Relaxed crystal structures

Mg9Si5 (P63/m), relaxed in r2SCAN+rVV10:
{"group": "P6_3/m", "cell": {"a": 7.129, "c": 12.266}, "sites": [["Mg", "6h", 0.3459, 0.0722, 0.25], ["Mg", "12i", 0.0843, 0.6788, 0.0831], ["Si", "2c", "1/3", "2/3", 0.25], ["Si", "4e", 0, 0, 0.1008], ["Si", "4f", "1/3", "2/3", 0.5872]]}

BePo (F-43m), relaxed in r2SCAN+rVV10:
{"group": "F-43m", "cell": {"a": 5.846}, "sites": [["Be", "4a", 0, 0, 0], ["Po", "4c", 0.25, 0.25, 0.25]]}

FeSi2 (Cmce), relaxed in r2SCAN+rVV10:
{"group": "Cmce", "cell": {"a": 9.795, "b": 7.694, "c": 7.743}, "sites": [["Fe", "8d", 0.2166, 0, 0], ["Fe", "8f", 0, 0.1929, 0.1875], ["Si", "16g", 0.1267, 0.0446, 0.7269], ["Si", "16g", 0.1283, 0.2264, 0.4503]]}

FeSi2 (Cmce), relaxed in PBEsol:
{"group": "Cmce", "cell": {"a": 9.783, "b": 7.709, "c": 7.745}, "sites": [["Fe", "8d", 0.2162, 0, 0], ["Fe", "8f", 0, 0.1923, 0.1874], ["Si", "16g", 0.1265, 0.0449, 0.7266], ["Si", "16g", 0.1284, 0.2263, 0.4498]]}
